Crystal record: BaB2SiS6 (P1)

BaB2SiS6 was modelled from BaB2SiSe6 (P1; itself a constructed crystal) by replacing Se by S.

Our DFT code relaxed the cell in HSE06, with our DFT code's soft PAW datasets, plane waves to 420 eV, Gaussian smearing of 0.02 eV, and energies, forces and stresses corrected to twice the k-points along each axis by r2SCAN's change. A copy was also relaxed with r2SCAN (our DFT code) and the machine-learned potential PET-MAD-S 1.6.

Computing times, on virtual CPUs of a shared AMD EPYC server
Method | k-points | One run
HSE06 (our DFT code) | 3×3×3 | 68 s on 1 CPU
r2SCAN (our DFT code) | 5×5×5 | 76 s on 1 CPU
GLLB-SC (GPAW) | 5×5×5 | not given
HLE17 (VASP) | 5×5×5 | not given
M05-2X (VASP) | 3×3×3 | not given
HSE06+BSE (VASP) | 4×4×4 | not given
PET-MAD-S 1.6 | n/a | under 1 s on 1 CPU
One run is the wall time to compute the 10-atom cell from scratch, at fixed geometry with those k-points, plus any analysis of its bands, orbitals and charges, which differs between methods. Semilocal runs correct the energies, forces and stresses of HSE06 (our DFT code) for a coarse k-mesh, and a single run's time leaves them out. The time of a method with +BSE in its name includes its semilocal bands and screening, but not the run whose gap it borrows.

The formation energy's elemental references include the S8 molecule. The HSE06 k-mesh is coarse, which can put its gap about 0.05 eV off.

The crystal is triclinic (P1). Its primitive cell in extended XYZ format, in Å:
10
Lattice="5.7851 -0.0022 -0.0031 -1.0871 5.82 -0.025 -0.9281 -1.4766 5.7411" pbc="T T T"
B 0.037 2.903 2.478
B 2.856 2.423 1.123
Si 1.853 0.316 3.429
S -0.085 1.091 3.155
S 1.062 3.048 0.889
S 0.696 4.061 3.921
S 2.875 0.55 1.576
S 2.879 1.11 5.145
S 3.991 3.524 2.251
Ba 3.74 4.279 5.679

Property | Method and value
Band gap (eV) | HSE06 gives 3.78, r2SCAN gives 3.15
Formation energy (eV/atom) | HSE06 gives −0.990, r2SCAN gives −1.057, PET-MAD-S 1.6 gives −1.074
Volume per atom (Å³) | HSE06 gives 19.30, r2SCAN gives 19.36, PET-MAD-S 1.6 gives 19.33
Bulk modulus (GPa) | PET-MAD-S 1.6 gives 49

In HSE06 the gap is indirect. M05-2X typically makes a semiconductor's gap 2.1 eV too wide. The hybrid M05-2X in the program VASP disagrees on the band gap, giving 6.14 eV. GLLB-SC in the program GPAW disagrees on the band gap, giving 4.75 eV. Excitons were added by the Bethe-Salpeter equation (HSE06+BSE, in VASP), on r2SCAN bands moved rigidly to the gap of HSE06. The equation's k-mesh and limited bands can put its refractive index 5% off, or 10% near the absorption edge. HSE06's gap is often 1 to 3 eV too narrow in a wide-gap crystal, and about 1 eV in a thin film, which puts the excitons too low by as much, and an index up to 15% too high. In HSE06+BSE, the mean refractive index at 589 nm is 2.58.

At 0 K, HSE06 finds no imaginary vibration at the zone centre.